Relaxed surfaces of In2O3 (Pna21)

Miller indices refer to the conventional cell with roughly a = 5.5 Å, b = 9.5 Å, c = 10.2 Å. A slab's termination, or an adsorbate's site, needn't be the most stable one. Unless it was free, the lattice is the bulk crystal's, which may come from another functional.

A (011) slab (32 In and 48 O atoms), relaxed in r2SCAN+rVV10 with the first 34 atoms held:
80
Lattice="5.5975 0 0 0 13.8326 0 0 0 27.7327" pbc="T T F"
O 0.88 3.513 11.346
O 1.919 10.43 11.346
O 5.375 0.751 11.836
In 4.597 2.717 11.792
O 3.022 7.667 11.836
In 3.799 9.633 11.792
In 1.723 0.539 12.341
In 1.076 7.456 12.341
O 3.686 4.662 12.393
O 4.71 11.578 12.393
O 2.937 2.034 13.039
O 5.459 8.951 13.039
In 1.768 3.909 13.168
In 1.031 10.825 13.168
O 0.887 5.856 13.658
O 1.912 12.772 13.658
O 5.471 3.09 14.075
O 2.926 10.006 14.075
In 4.567 5.039 14.365
In 3.829 11.955 14.365
O 3.679 6.835 14.864
O 4.717 13.751 14.864
In 3.859 1.82 15.026
In 4.538 8.736 15.026
O 2.672 4.087 15.13
O 0.127 11.003 15.13
In 1.798 6.345 15.634
In 1.001 13.261 15.634
O 1.952 1.276 15.722
O 0.847 8.193 15.722
O 0.138 5.06 16.244
O 2.66 11.976 16.244
In 1.06 3.065 16.344
In 1.739 9.981 16.344
O 3.314 3.412 7.208
O 5.082 10.328 7.208
O 3.546 0.179 7.592
O 4.85 7.096 7.592
In 4.162 5.159 7.656
In 4.235 12.076 7.656
In 4.442 1.969 8.141
In 3.955 8.886 8.141
O 0.46 4.71 8.323
O 2.338 11.626 8.323
O 0.835 1.664 8.565
O 1.964 8.58 8.565
In 1.069 6.715 8.75
In 1.73 13.631 8.75
O 2.831 5.546 9.29
O 5.565 12.463 9.29
In 1.755 3.464 9.397
In 1.044 10.38 9.397
O 3.605 2.629 9.938
O 4.792 9.546 9.938
O 0.218 6.703 10.63
O 2.581 13.619 10.63
In 3.92 6.077 10.964
In 4.476 12.993 10.964
O 4.805 2.265 16.77
O 3.591 9.181 16.77
O 2.546 6.278 17.61
O 0.252 13.194 17.61
In 4.466 5.66 17.833
In 3.93 12.577 17.833
O 2.071 3.119 18.174
O 0.728 10.036 18.174
In 3.93 2.214 18.636
In 4.467 9.131 18.636
O 3.057 0.33 18.841
O 5.339 7.246 18.841
O 4.645 4.131 19.143
O 3.751 11.048 19.143
In 1.082 0.019 19.439
In 1.717 6.935 19.439
In 0.937 3.645 19.836
In 1.861 10.562 19.836
O 0.073 1.733 19.933
O 2.725 8.649 19.933
O 1.704 5.301 20.636
O 1.095 12.218 20.636

A (112) slab (48 In and 72 O atoms), relaxed in r2SCAN+rVV10 with the first 47 atoms held:
120
Lattice="11.0236 0 0 -5.339 13.9344 0 0 0 25.6663" pbc="T T F"
O 4.025 4.165 10.778
O -1.589 4.248 10.928
In 0.438 9.309 10.92
In 4.901 2.203 11.065
In -2.05 11.719 11.126
O 5.04 7.19 11.163
O -0.575 7.403 11.348
O 0.235 0.449 11.502
O 5.825 0.417 11.535
O 6.684 3.335 11.726
In 6.034 5.437 11.729
O 1.466 3.215 11.851
O 3.873 10.137 11.898
In -2.565 8.205 11.958
O -1.345 10.017 12.023
In 5.812 10.76 12.126
In 2.061 1.113 12.202
In 3.408 8.017 12.154
O 3.142 12.954 12.418
In -0.473 3.469 12.464
O 2.261 6.335 12.63
O 7.696 6.367 12.597
O -2.267 13.148 12.623
In 3.051 4.406 12.805
O 1.314 9.105 12.892
O 6.928 9.258 12.969
In 2.288 11.14 13.048
O 3.855 1.986 13.05
In 10.112 0.045 13.202
O 9.372 2.025 13.246
In 0.435 7.062 13.264
In -0.277 13.791 13.399
In 7.389 2.51 13.464
O 4.951 4.977 13.47
O 0.388 11.829 13.591
O -0.498 5.123 13.726
O 5.837 12.09 13.725
O -1.358 7.946 14.101
O 4.149 8.143 14.131
In -0.695 10.109 14.123
O 1.183 0.828 14.258
O 6.592 0.91 14.408
In 8.62 5.972 14.401
In -3.281 12.8 14.545
O 2.197 3.852 14.644
In 6.131 8.381 14.607
O 7.606 4.065 14.829
O 3.704 0.764 7.027
O -3.213 9.928 7.401
In 5.367 0.909 8.035
O -1.196 6.778 8.125
O 3.015 4.43 8.216
In -2.02 8.59 8.267
O -4.631 13.083 8.282
O 4.541 6.67 8.351
In 2.335 0.389 8.486
O 1.258 13.316 8.498
In 6.642 11.09 8.556
O 0.76 1.843 8.814
In 4.962 4.586 8.8
In 0.113 11.677 8.816
O 5.055 9.764 8.939
O 5.909 2.61 9.001
O -0.386 9.728 8.999
In 2.626 6.478 9.151
O -1.661 12.6 9.309
In 5.836 7.872 9.391
In 10.452 0.343 9.55
O 6.798 5.142 9.642
In 1.916 3.363 9.678
O 3.871 12.516 9.655
In 3.365 10.502 9.848
O 8.587 1.352 9.856
O 1.093 5.344 9.862
In -0.889 5.908 9.901
In 7.844 3.27 9.967
O 7.773 8.22 9.957
O 2.375 8.424 10.105
O 3.1 1.483 10.194
O 1.427 11.232 10.511
O -3.977 11.244 10.609
In 2.23 13.532 10.596
O -2.46 10.88 14.874
O 3.114 11.043 14.916
O -1.469 13.889 15.235
In 3.178 2.053 15.292
In 5.584 4.941 15.442
O 6.967 6.715 15.424
O 1.075 6.721 15.464
O 4.26 13.894 15.45
In 0.528 4.602 15.586
In 3.045 7.371 15.742
In 4.906 11.746 15.777
O 0.219 9.581 15.944
O 4.855 3.1 15.97
In 7.619 0.174 16.079
O 6.013 9.781 16.202
In 0.336 0.956 16.274
O -0.535 2.976 16.31
O -1.333 5.685 16.325
In -0.736 7.782 16.351
O -4.366 12.711 16.387
O 4.633 6.406 16.596
In 1.936 10.673 16.625
In 8.621 3.758 16.719
O 1.1 12.595 16.765
In -3.006 10.429 16.857
O 2.063 1.705 16.966
O 7.745 1.925 17.198
O -2.544 8.334 17.198
O 2.74 8.772 17.211
In -0.918 13.266 17.25
O 6.858 4.678 17.554
In 6.743 6.908 17.557
O 3.854 11.262 17.589
In 5.826 2.592 17.689
In 4.613 9.386 17.922
O -1.806 11.607 17.93
O 5.002 0.926 18.357
O 5.882 8.179 18.859

A (121) slab (64 In and 96 O atoms), relaxed in r2SCAN+rVV10 with the first 76 atoms held:
160
Lattice="11.5102 0 0 -5.4442 13.6337 0 0 0 29.2118" pbc="T T F"
O 10.244 1.584 11.42
In 2.502 1.345 11.518
O -1.262 8.723 11.667
O 0.232 13.127 11.684
O 7.092 2.066 11.821
In 1.141 4.507 11.772
In -0.461 11.155 11.751
O 8.882 4.416 12.013
In -1.969 6.388 12.071
O 4.217 2.283 12.232
O -2.623 11.489 12.328
O 5.731 4.831 12.483
In -3.247 9.419 12.477
O 2.856 5.249 12.688
O 7.853 7.414 12.756
In 4.489 9.511 12.827
O 4.549 7.469 12.984
In -4.608 12.32 13
In 3.128 12.673 13.081
O 1.381 0.826 13.152
In 5.535 0.826 13.289
O 1.593 8.128 13.323
O 6.387 10.212 13.312
In -0.608 1.699 13.39
O 0.289 3.614 13.412
In 7.686 3.5 13.466
In 4.228 3.894 13.732
O 3.105 10.711 13.683
O -0.132 10.848 13.796
O 5.026 13.178 13.768
In 6.325 6.518 13.868
O -1.072 6.467 13.984
In 2.867 6.795 14.254
O 1.744 13.564 14.255
O 3.951 0.047 14.389
O 9.214 2.415 14.395
O 5.91 2.644 14.443
O -2.702 9.635 14.611
In 1.451 9.771 14.608
O 7.521 5.093 14.827
In -1.823 11.646 14.756
In -0.22 4.855 14.925
O 2.954 3.003 15.091
O -3.984 12.233 15.073
In 2.261 1.03 15.158
O 4.37 5.575 15.228
In -1.581 8.017 15.179
O 6.16 7.925 15.42
In 6.819 9.898 15.477
O 1.495 5.792 15.639
O 0.099 1.365 15.735
O 3.009 8.341 15.89
In 5.541 12.928 15.884
O 0.133 8.758 16.095
O 5.131 10.923 16.163
In 1.767 13.02 16.234
In 9.624 2.196 16.407
O 1.827 10.978 16.391
In 5.85 2.548 16.488
O -1.341 4.335 16.559
O 9.109 0.087 16.719
In 2.812 4.336 16.696
O -1.129 11.637 16.73
In 8.18 5.209 16.796
O -2.433 7.124 16.819
In 4.964 7.009 16.873
O 5.827 0.586 17.09
In 1.506 7.403 17.139
O 2.59 0.724 17.203
O 7.748 3.054 17.175
In 3.602 10.027 17.275
O -3.795 9.977 17.391
O 4.466 3.439 17.662
In 0.145 10.305 17.661
O 1.229 3.556 17.796
O 6.492 5.924 17.801
O -1.652 12.982 7.228
O 3.425 6.498 7.345
O 2.605 2.744 7.713
In 3.157 4.679 8.173
In 3.522 1.064 8.31
In -0.302 12.116 8.335
O 1.118 4.925 8.443
In 2.328 7.762 8.44
O 3.638 9.443 8.524
O 0.331 0.819 8.656
In 0.578 2.823 8.718
O 1.584 12.159 8.85
O 0.057 7.893 8.869
In -0.576 5.832 9.119
O 8.652 1.14 9.247
O -1.212 3.88 9.216
O 5.37 1.385 9.287
In 5.533 9.068 9.531
O 7.163 3.931 9.631
In -1.795 8.801 9.607
O -1.421 10.89 9.646
O -2.468 6.768 9.818
O 4.241 4.547 9.934
O 7.624 9.649 9.915
In 10.414 0.139 9.985
In 2.795 10.821 9.966
O 2.978 0.006 10.053
In -3.358 11.785 10.132
In 7.031 0.3 10.211
O 5.755 7.143 10.171
In 7.232 5.777 10.316
In 8.89 2.891 10.418
O 2.575 7.277 10.439
O 1.615 2.945 10.591
In 5.511 3.028 10.634
O 1.133 10.055 10.913
O 4.554 10.154 10.922
O 6.4 12.457 10.948
O 3.24 12.643 11.013
O -0.031 6.106 11.21
In 4.169 6.175 11.257
In 0.891 8.06 11.416
O 3.168 6.186 17.922
In -1.262 13.275 17.991
O 4.927 8.661 18.134
O 6.083 13.12 18.138
In 0.904 1.506 18.237
In -2.883 8.386 18.348
O 10.237 1.925 18.436
O -0.064 6.755 18.351
In -0.537 4.767 18.526
O 1.681 9.081 18.543
In -4.4 11.398 18.768
In 4.051 13.404 18.845
O 8.871 4.919 18.946
O 3.458 11.432 18.855
O -1.207 9.363 19.124
O 0.228 11.991 19.083
In 8.435 2.879 19.321
O -2.594 12.263 19.484
In 4.844 3.158 19.672
O 8.006 0.902 19.761
O 4.795 1.072 19.826
In 7.045 5.786 19.81
O 7.683 7.773 20.011
In 0.416 7.937 20.035
In 3.386 6.539 20.127
O 1.757 1.673 20.243
O 6.726 3.724 20.237
In 5.629 8.693 20.156
O -0.445 3.838 20.364
O 6.338 10.573 20.412
In 1.509 3.909 20.534
In 2.499 10.384 20.505
O 3.464 4.309 20.614
O 5.343 6.62 20.631
In -0.982 10.956 20.555
In 0.958 13.403 20.556
O 1.435 6.217 20.672
In 3.072 0.257 20.833
O 3.559 8.653 20.751
O 0.527 9.637 21.191
O 2.233 12.148 21.473
O -0.966 12.707 21.729

A (201) slab (64 In and 96 O atoms), relaxed in r2SCAN+rVV10 with the first 58 atoms held:
160
Lattice="9.4967 0 0 0 20.8793 0 0 0 25.1496" pbc="T T F"
O 9.326 10.23 10.972
O 4.919 20.67 10.972
In 3.197 3.647 11.119
In 9.229 3.563 11.127
In 5.016 14.003 11.127
In 1.551 14.086 11.119
In 1.467 6.528 11.186
O 6.397 10.104 11.212
In 3.281 16.968 11.186
O 7.848 20.544 11.212
O 3.163 10.236 11.349
O 1.586 20.676 11.349
In 6.112 5.471 11.58
In 8.133 15.911 11.58
In 4.48 8.621 11.707
In 0.268 19.061 11.707
In 7.946 8.689 11.757
In 6.299 19.129 11.757
In 3.384 0.05 12.305
O 1.648 4.577 12.316
O 7.911 4.76 12.268
O 3.148 7.13 12.28
O 6.253 7.412 12.316
In 1.364 10.49 12.305
O 3.1 15.017 12.316
O 6.334 15.2 12.268
O 1.601 17.57 12.28
O 7.992 17.852 12.316
O 0.045 7.523 12.354
O 4.703 17.963 12.354
O 6.349 1.832 12.563
O 4.578 4.561 12.587
O 7.896 12.271 12.563
O 0.17 15.001 12.587
O 3.244 2.092 12.677
O 9.452 2.206 12.702
O 1.504 12.532 12.677
O 4.793 12.646 12.702
In 8.029 0.751 13.188
In 6.216 11.191 13.188
O 4.919 9.48 13.668
O 9.326 19.919 13.668
In 5.016 2.813 13.823
In 1.551 2.896 13.816
In 3.197 13.336 13.816
In 9.229 13.252 13.823
In 3.281 5.778 13.882
O 7.848 9.354 13.909
In 1.467 16.218 13.882
O 6.397 19.794 13.909
O 1.586 9.486 14.045
O 3.163 19.925 14.045
In 8.133 4.721 14.277
In 6.112 15.161 14.277
In 0.268 7.871 14.403
In 4.48 18.311 14.403
In 6.299 7.939 14.453
In 7.946 18.378 14.453
O 6.472 3.463 7.045
O 7.773 13.903 7.045
O 3.388 5.297 7.491
O 1.36 15.737 7.491
O 9.156 4.509 7.61
O 5.089 14.949 7.61
In 8.063 2.597 7.925
In 6.182 13.036 7.925
O 2.992 0.162 8.298
O 9.146 0.825 8.304
In 5.055 4.168 8.26
O 1.756 10.602 8.298
O 5.099 11.265 8.304
In 9.191 14.608 8.26
In 1.542 4.596 8.525
In 3.207 15.035 8.525
O 6.232 0.397 8.667
In 3.444 7.048 8.746
O 8.013 10.837 8.667
In 1.305 17.487 8.746
In 8.092 5.99 8.829
In 6.153 16.429 8.829
In 0.254 9.456 8.985
In 4.494 19.895 8.985
In 6.358 9.683 9.07
In 7.887 20.123 9.07
O 1.521 7.691 9.259
O 7.995 8.08 9.283
O 3.227 18.131 9.259
O 6.25 18.519 9.283
In 1.446 0.727 9.427
In 3.302 11.167 9.427
O 6.129 5.632 9.459
O 4.692 8.474 9.494
O 8.116 16.072 9.459
O 0.057 18.913 9.494
O 1.499 2.853 9.817
O 3.25 13.293 9.817
O 4.647 2.917 9.855
O 7.673 2.879 9.939
O 6.572 13.319 9.939
O 0.102 13.357 9.855
O 2.95 5.425 10.003
O 1.798 15.865 10.003
O 0.115 5.361 10.057
O 4.634 15.801 10.057
In 6.13 1.562 10.5
In 8.115 12.002 10.5
O 3.143 3.862 14.935
O 8.037 6.68 14.927
O 1.605 14.302 14.935
O 6.208 17.12 14.927
O 6.376 3.944 15.003
O 4.677 6.826 14.989
In 3.387 9.757 15.03
O 7.869 14.383 15.003
O 0.072 17.266 14.989
In 1.361 20.197 15.03
O 0.243 3.927 15.213
O 1.706 6.562 15.188
O 4.505 14.366 15.213
O 3.042 17.002 15.188
O 7.973 0.977 15.321
O 6.272 11.417 15.321
O 1.53 1.342 15.359
O 4.766 1.328 15.353
O 3.218 11.782 15.359
O 9.479 11.767 15.353
In 8.008 10.355 15.83
In 6.237 20.794 15.83
O 9.396 8.787 16.437
O 4.849 19.227 16.437
In 9.285 2.207 16.511
In 3.267 2.263 16.544
O 6.544 8.585 16.525
In 4.96 12.647 16.511
In 1.481 12.702 16.544
O 7.701 19.025 16.525
In 1.56 4.912 16.786
In 3.188 15.352 16.786
O 3.384 8.896 16.89
O 1.365 19.336 16.89
In 4.714 7.132 17.059
In 7.961 7.086 17.075
In 6.284 17.525 17.075
In 0.034 17.572 17.059
In 6.23 3.845 17.154
In 1.652 7.784 17.193
In 8.015 14.285 17.154
In 3.097 18.224 17.193
O 1.534 2.986 17.487
O 3.215 13.425 17.487
O 6.318 5.938 17.608
O 7.927 16.377 17.608
O 7.93 2.976 17.745
O 2.98 6.22 17.701
O 0.23 6.32 17.726
O 6.315 13.416 17.745
O 1.769 16.659 17.701
O 4.518 16.76 17.726
O 4.537 3.076 17.854
O 0.211 13.516 17.854

A (122) slab (64 In and 96 O atoms), relaxed in r2SCAN+rVV10 with the first 64 atoms held:
160
Lattice="13.8326 0 0 6.5199 13.1532 0 0 0 25.8377" pbc="T T F"
In 6.377 0.075 10.801
O 11.402 11.828 10.758
In 7.764 3.228 11.02
In 14.008 7.35 11.045
In 8.397 9.745 11.031
In 13.293 0.626 11.141
O 16.266 8.358 11.075
O 5.244 7.435 11.201
In 3.455 6.349 11.262
O 6.165 1.996 11.393
In 14.68 3.779 11.36
O 13.517 9.355 11.377
In 15.314 10.373 11.419
In 9.528 12.755 11.482
In 10.371 6.927 11.618
In 4.7 9.423 11.609
O 17.262 11.294 11.646
In 4.199 2.682 11.764
O 14.497 12.376 11.823
In 9.924 0.23 11.869
O 7.248 4.98 11.886
O 6.601 10.239 11.922
O 8.376 7.764 12.017
In 11.617 10.001 11.965
O 9.171 2.269 12.216
In 11.116 3.36 12.182
O 1.06 0.095 12.361
O 11.798 1.293 12.373
O 13.081 3.999 12.628
O 9.349 10.956 12.677
O 2.254 3.141 12.754
O 10.319 5.195 12.791
O 11.098 8.286 13.047
O 14.164 6.983 13.121
O 3.826 0.739 13.248
O 3.403 6.079 13.336
O 18.014 9.227 13.627
O 15.292 10.382 13.631
O 12.16 11.258 13.559
In 7.091 11.436 13.565
O 4.882 3.439 13.697
In 6.377 4.839 13.739
In 1.878 1.356 13.97
In 7.764 7.992 13.958
In 14.008 12.114 13.983
O 16.266 13.122 14.013
In 13.293 5.39 14.079
O 19.076 12.199 14.139
In 17.288 11.113 14.201
O 6.998 0.966 14.316
O 6.165 6.761 14.331
In 14.68 8.544 14.298
In 8.794 1.984 14.357
In 3.008 4.366 14.42
In 12.013 1.034 14.547
O 10.742 2.905 14.584
In 10.371 11.691 14.557
In 4.199 7.446 14.702
O 7.977 3.987 14.762
In 9.924 4.994 14.808
O 7.248 9.745 14.825
In 5.097 1.612 14.904
O 13.914 1.85 14.861
O 8.376 12.528 14.955
O 6.928 10.929 7.07
O 16.55 12.1 7.242
O 1.383 1.178 7.628
O 10.125 4.213 7.586
O 11.975 1.579 7.67
O 5.025 3.055 7.686
O 10.556 9.704 7.708
O 11.331 7.09 7.805
In 14.722 11.68 7.916
O 4.599 0.31 7.961
O 12.951 10.699 7.965
In 6.33 1.643 8.135
In 13.665 2.538 8.1
O 13.455 4.607 8.12
In 12.572 8.696 8.104
O 2.559 3.935 8.211
In 3.206 1.916 8.343
In 8.354 4.873 8.261
In 6.218 9.601 8.327
In 7.42 12.462 8.308
In 15.208 5.634 8.468
In 4.529 4.864 8.623
O 17.118 6.655 8.562
O 14.428 7.717 8.646
In 9.661 8.11 8.649
In 10.904 11.497 8.64
In 10.34 2.265 8.667
O 6.517 5.673 8.715
O 7.351 0.137 8.949
In 11.574 5.275 8.88
O 8.036 2.871 8.965
In 16.431 8.598 8.985
In 17.577 11.927 9.049
O 18.268 9.725 9.246
O 7.633 8.531 9.318
O 15.702 10.525 9.344
O 19.59 12.399 9.598
O 9.172 6.258 9.697
O 8.845 11.626 9.657
O 10.245 0.529 9.855
O 14.08 2.265 10.148
O 11.015 3.63 10.118
O 3.366 1.384 10.364
O 12.156 6.518 10.512
O 10.334 8.987 10.471
O 15.255 5.636 10.622
In 7.084 6.684 10.609
O 4.295 4.507 10.658
O 9.12 6.958 15.135
In 11.141 8.142 15.107
O 14.844 4.792 15.3
O 11.763 6.026 15.264
O 3.023 2.466 15.404
O 13.077 8.808 15.539
O 10.111 9.857 15.562
O 16.118 7.91 15.653
O 3.904 5.614 15.952
O 14.286 11.688 16.037
O 11.111 13.034 15.962
O 17.574 10.761 16.281
O 11.925 1.097 16.593
O 8.752 1.923 16.636
O 5.515 2.929 16.593
In 14.253 3.034 16.627
O 5.078 8.273 16.649
In 6.559 9.683 16.76
In 7.414 3.608 16.86
In 10.697 2.702 17.036
O 9.517 4.618 16.977
In 15.737 6.03 17.075
In 8.031 12.719 17.062
In 13.624 9.977 17.193
O 12.394 3.904 17.318
In 8.729 6.692 17.252
In 16.857 9.016 17.349
In 12.239 6.008 17.386
In 18.193 12.366 17.448
In 3.365 2.525 17.544
In 5.056 6.336 17.539
O 10.696 7.462 17.479
O 6.297 11.583 17.493
In 14.925 12.996 17.536
O 1.38 1.474 17.594
O 6.955 5.581 17.614
O 15.828 4.067 17.741
O 13.982 6.891 17.671
O 8.117 8.649 17.716
In 10.003 9.674 17.65
In 11.397 12.59 18.032
O 11.865 10.451 18.108
O 9.413 11.624 18.056
O 15.351 10.007 18.227
O 17.15 7.088 18.329
O 10.187 0.09 18.467
O 13.274 13.122 18.64
O 4.134 1.205 18.822

A (113) slab (64 In and 96 O atoms), relaxed in r2SCAN+rVV10 with the first 66 atoms held:
160
Lattice="11.0236 0 0 -2.4968 17.6192 0 0 0 25.7757" pbc="T T F"
In -0.435 16.061 10.74
O 1.466 0.572 10.811
In 5.131 12.064 10.797
O 0.575 14.116 10.777
O 5.04 4.604 10.922
In 6.034 2.774 11.131
O -0.575 4.776 11.145
In 0.438 6.73 11.102
O 1.484 8.725 11.198
O 6.991 8.912 11.267
In 10.551 0.7 11.462
O 3.23 12.632 11.465
In 7.615 14.816 11.509
In 2.147 10.84 11.647
O 8.68 12.861 11.649
In 2.565 14.593 11.665
O 1.358 16.75 11.744
In 8.974 9.051 11.78
In 8.459 5.443 11.901
O 6.875 16.749 11.943
In 3.051 1.551 11.981
In 3.408 5.219 12.057
O 2.261 3.477 12.191
O 7.696 3.514 12.165
O 3.873 7.348 12.224
O 9.679 7.206 12.323
In 4.892 17.181 12.252
In 5.812 7.914 12.571
In -0.438 13.395 12.593
O 4.951 1.979 12.747
O 0.486 11.552 12.701
O 5.92 11.589 12.675
O -1.314 15.375 12.699
O 4.095 15.427 12.862
O 10.525 2.072 13.026
In 0.435 4.064 12.956
O 1.314 6.14 12.995
O 6.928 6.275 13.1
O 3.142 10.007 13.29
In 2.288 8.104 13.55
O 8.757 10.156 13.529
In 7.746 12.102 13.492
O 1.345 14.374 13.465
O 7.15 14.232 13.563
O 2.197 0.645 13.674
O 7.606 0.817 13.898
In 8.62 2.77 13.855
In 0.695 16.434 13.883
O 9.666 4.765 13.951
O 4.149 4.953 14.02
O 0.388 8.672 14.218
In 5.212 14.359 14.214
In 4.773 10.857 14.262
In -0.695 6.881 14.4
O 5.837 8.902 14.402
In -0.277 10.633 14.417
In 6.131 5.092 14.533
O -1.484 12.79 14.496
In 5.616 1.483 14.654
O 4.033 12.79 14.696
In 8.735 15.21 14.734
In 0.566 1.26 14.809
O 7.946 17.136 14.943
O 2.357 17.174 14.917
O 1.031 3.389 14.977
In 2.05 13.222 15.005
O 5.319 10.301 7.503
O 0.2 0.001 7.598
O 2.99 2.328 7.568
In 6.112 12.2 7.701
O 6.602 14.18 7.655
O 9.635 4.92 7.903
O 5.912 0.563 8.001
In 4.984 2.426 8.082
O 4.498 4.554 8.067
O 8.016 8.445 8.05
In 7.81 15.955 8.17
O -1.129 12.666 8.264
O 2.32 8.886 8.396
In 3.45 10.657 8.446
In 1.745 0.954 8.542
In 8.95 6.724 8.454
O 4.27 12.687 8.626
O 5.93 16.632 8.772
In 2.651 4.087 8.914
O 0.442 16.808 8.944
In 7.74 0.992 8.984
In 4.922 14.818 8.995
O 6.798 3.036 9.104
In 6.431 9.125 9.122
In 0.641 13.093 9.061
O 1.004 2.959 9.243
In 5.89 5.471 9.277
In 0.482 9.38 9.301
In 10.085 3.622 9.361
O -0.408 7.539 9.416
O 5.167 7.466 9.369
O 1.544 11.295 9.373
O 6.876 11.317 9.491
In 2.31 17.368 9.692
In 8.808 11.916 9.811
O 3.098 15.377 9.771
O 8.798 15.322 9.896
O 9.441 1.735 9.972
O 7.738 5.979 10.023
O 4.14 1.857 10.106
In 3.297 7.936 10.087
O 2.35 5.919 10.193
O 4.108 10.108 10.382
O -1.144 10.224 10.353
O 6.596 0.615 10.749
O 5.906 14.011 10.658
O 6.828 3.274 15.064
In 3.029 3.73 15.279
O 6.737 11.421 15.305
In 7.739 9.486 15.373
O 3.032 8.006 15.528
O 1.386 11.346 15.487
O 8.897 7.677 15.639
O -0.454 15.933 15.62
O 9.563 2.208 15.726
In 8.647 0.178 15.816
O 5.256 15.772 15.781
O 4.097 2.157 16.035
In 10.362 4.183 16.107
O 0.262 6.063 16.135
O -1.411 10.378 16.257
O 6.017 6.105 16.356
In 5.028 8.156 16.413
In 2.351 9.894 16.459
O 2.344 14.59 16.462
In 3.382 16.383 16.522
O 6.878 0.961 16.641
O 4.381 10.313 16.558
O 8.265 14.614 16.693
O 1.218 1.079 16.794
In 9.229 12.54 16.864
O 2.855 4.82 17.035
In 2.044 6.764 17.007
In 3.176 0.548 17.095
O 8.58 4.588 17.093
O 6.872 8.695 17.14
In 7.191 2.986 17.159
In 7.899 6.656 17.271
In 5.936 11.625 17.292
In -2.143 16.815 17.332
In -0.9 8.694 17.371
O 0.031 13.145 17.381
In 6.359 14.886 17.506
In 0.575 15.078 17.467
O 1.16 8.645 17.564
O 5.071 13.424 17.744
O 6.863 16.899 17.727
In 4.697 5.249 17.908
O 2.024 16.91 17.92
O 3.935 7.162 18.003
O 7.745 11.944 18.09
O -0.509 16.542 18.443
O 5.923 3.822 18.495
O 9.267 7.376 18.575

A (131) slab (64 In and 96 O atoms), relaxed in r2SCAN+rVV10 with the first 61 atoms held:
160
Lattice="11.5102 0 0 3.3439 17.4782 0 0 0 24.8911" pbc="T T F"
In 11.049 13.45 10.42
In 12.41 10.412 10.614
In 9.047 5.209 10.742
In 4.173 8.544 10.834
O 10.248 11.049 10.811
In 10.408 2.171 10.936
O 3.011 2.272 10.861
O 1.65 5.182 10.866
O 11.53 8.411 10.864
O 8.887 13.891 10.921
In 6.95 2.609 11.12
In 5.589 5.556 11.067
O 7.447 16.965 11.15
In 2.114 0.39 11.212
In 11.601 16.992 11.284
In 6.902 14.837 11.417
In 3.128 15.198 11.428
In 8.263 11.889 11.47
In 12.651 6.934 11.736
In 9.541 8.838 11.662
In 4.489 12.048 11.796
O 10.244 3.998 11.96
O 8.882 6.892 11.99
O 5.026 15.828 12.003
O 0.426 1.287 12.059
O 8.632 1.522 12.061
In 2.502 3.784 12.103
O 7.853 9.977 12.134
O 6.387 12.83 12.135
O 7.092 4.549 12.26
O 4.549 10.075 12.347
O 5.731 7.391 12.37
O 3.105 13.391 12.401
O 13.254 16.301 12.406
O 2.856 7.84 12.49
O 11.378 13.548 12.485
O 10.017 16.442 12.515
O 5.676 2 12.627
O 4.217 4.842 12.621
O 13.103 10.788 12.552
In 4.983 0.078 13.078
In 9.688 14.518 13.271
In 6.325 9.315 13.4
O 11.799 6.378 13.518
O 10.438 9.288 13.523
O 8.808 12.517 13.521
In 12.962 12.65 13.491
O 7.526 15.155 13.468
O 2.821 0.519 13.578
In 7.686 6.277 13.594
In 2.867 9.662 13.724
O 1.381 3.592 13.807
In 4.228 6.715 13.778
In 5.535 3.62 13.941
In 10.902 4.496 13.87
In 0.836 1.465 14.075
In 8.572 1.826 14.086
In 5.541 15.995 14.128
In 6.819 12.944 14.32
In 9.929 11.04 14.393
In 13.277 16.154 14.453
O 3.583 8.089 6.904
O 13.638 14.144 7.121
O 7.443 2.859 7.158
O 9.721 0.123 7.262
O 5.929 6.232 7.521
O 3.691 11.129 7.61
In 2.399 9.371 7.851
In 3.645 6.366 7.956
O 2.827 4.417 8.139
O 9.104 15.624 8.145
In 12.796 15.677 8.149
O 4.167 1.069 8.176
In 6.89 4.472 8.212
O 11.727 9.739 8.347
In 11.339 0.899 8.361
In 8.31 1.527 8.401
O 1.383 6.836 8.369
O 10.206 12.701 8.496
In 2.714 12.765 8.526
In 6.941 7.703 8.715
In 9.709 10.713 8.738
In 5.531 11.12 8.715
In 8.463 13.798 8.678
In 4.912 15.401 8.735
In 11.058 7.741 8.816
O 8.999 8.688 8.881
In 3.806 2.825 9.009
In 12.363 4.813 8.96
O 7.599 11.733 9
O 11.592 2.797 9.105
O 4.802 17.394 9.14
O 10.474 5.791 9.272
O 6.608 14.624 9.316
In 8.528 17.196 9.264
O 3.047 15.059 9.399
O 5.775 9.22 9.459
O 7.357 5.959 9.736
O 9.795 0.536 9.795
O 8.5 3.27 9.792
O 5.557 3.756 9.785
O 4.517 12.598 9.778
O 6.954 0.735 9.868
O 4.306 6.702 9.92
O 2.68 9.585 9.892
O 12.774 12.348 9.905
O 11.718 15.382 9.87
O 10.489 2.426 14.608
O 7.582 8.127 14.559
O 9.239 5.415 14.657
O 5.871 5.649 14.735
O 6.449 10.972 14.705
In 11.132 7.817 14.779
O 3.723 16.925 14.828
O 4.294 8.604 14.884
O 2.92 11.519 14.857
O 10.815 14.993 14.93
O 7.17 2.914 15.031
O 5.235 14.127 14.994
O 8.658 17.191 15.05
O 13.564 14.218 15.058
O 8.7 0.117 15.228
O 12.887 8.89 15.232
O 11.603 11.962 15.193
O 4.009 2.932 15.287
O 2.888 5.917 15.383
In 2.184 3.962 15.73
In 4.192 1.041 16.142
O 1.486 1.934 16.132
O 9.063 10.431 16.182
In 10.343 16.726 16.233
O 11.574 4.495 16.27
In 3.587 13.151 16.279
In 2.783 7.699 16.407
In 13.046 10.809 16.361
O 7.642 13.364 16.376
In 11.824 13.873 16.443
In 8.317 8.432 16.51
O 6.218 16.781 16.498
O 10.264 7.48 16.571
In 9.534 5.445 16.72
In 7.212 11.341 16.727
In 10.869 2.511 16.783
In 5.849 5.964 16.898
In 6.23 14.697 16.927
In 4.152 17.079 16.996
In 7.058 2.817 17.14
In 4.799 9.645 17.144
O 5.078 11.79 17.097
O 6.064 0.991 17.245
O 7.809 6.527 17.232
O 9.064 3.477 17.348
O 13.289 12.63 17.334
O 4.589 7.49 17.438
O 4.279 14.964 17.446
O 2.74 9.523 17.48
O 6.816 9.511 17.575
O 11.085 15.379 17.583
O 5.669 4.146 17.702
O 10.914 0.748 17.773
